Relaxed point defects in Sr2Ir3O8 (R-3m)

Each is one defect in a periodic cell, named by the atoms that it adds and removes. Nearby atoms may have rearranged, and its site needn't be the most stable one. Unless it was free, the lattice is the bulk crystal's, which may come from another functional.

One O vacancy (Ir18O47Sr12, net moment 5.1 μB), relaxed in r2SCAN:
77
Lattice="0 11.0028 0.0041 9.536 20.1699 -5.2301 -9.536 20.1699 -5.2301" pbc="T T T"
Ir -0.004 45.82 -10.435
O -0.008 43.984 -9.51
O 0.001 38.254 -9.446
O -1.797 41.346 -9.441
O 1.8 41.352 -9.443
O -1.398 46.849 -9.434
O 1.391 46.852 -9.433
Sr -3.193 34.83 -8.171
Sr 3.178 34.826 -8.161
Sr 0.006 40.322 -8.229
Sr -3.178 31.154 -7.481
Sr 3.181 31.151 -7.479
Sr -0.007 36.647 -7.474
O -4.574 24.64 -6.197
O -1.783 24.613 -6.2
O 1.768 24.616 -6.192
O 4.567 24.631 -6.193
O 3.176 27.469 -6.151
O -6.347 27.708 -6.187
O -0.002 27.737 -6.216
O 6.339 27.709 -6.187
O -7.744 30.118 -6.201
O -4.952 30.12 -6.211
O -1.368 30.103 -6.219
O 1.373 30.111 -6.221
O 4.956 30.118 -6.208
O 7.748 30.124 -6.203
O 0.003 32.998 -6.16
O -3.18 33.214 -6.211
O 3.179 33.207 -6.204
O -3.198 27.465 -6.147
O -6.346 32.989 -6.14
O 6.356 32.989 -6.139
Ir -6.344 20.149 -5.217
Ir 6.348 20.148 -5.216
Ir -7.946 22.9 -5.211
Ir -4.766 22.907 -5.21
Ir -1.584 22.884 -5.211
Ir 1.576 22.884 -5.212
Ir 4.761 22.907 -5.213
Ir 7.943 22.899 -5.21
Ir -3.169 25.662 -5.198
Ir 3.157 25.661 -5.202
Ir -7.941 28.399 -5.205
Ir -4.747 28.401 -5.201
Ir -1.519 28.438 -5.196
Ir 1.513 28.434 -5.196
Ir 4.741 28.401 -5.201
Ir 7.938 28.4 -5.206
Ir -0.008 31.07 -5.201
O -6.339 18.327 -4.281
O 6.348 18.326 -4.28
O -3.18 23.816 -4.286
O 3.16 23.814 -4.296
O -3.153 18.103 -4.222
O 3.146 18.105 -4.229
O 1.393 21.141 -4.223
O -4.955 21.182 -4.215
O -1.397 21.153 -4.228
O 4.959 21.187 -4.215
O -6.36 23.598 -4.211
O -0.008 23.566 -4.198
O 6.351 23.596 -4.21
O -4.56 26.684 -4.188
O -1.763 26.692 -4.212
O 1.749 26.693 -4.209
O 4.546 26.694 -4.191
Sr -0.006 14.643 -2.944
Sr -3.173 20.141 -2.94
Sr 3.175 20.143 -2.944
Sr 0.004 10.955 -2.26
Sr -3.17 16.493 -2.247
Sr 3.157 16.494 -2.25
O 1.387 4.445 -0.973
O -1.395 4.45 -0.974
O 0.002 13.027 -0.966
O -0.006 7.308 -0.92
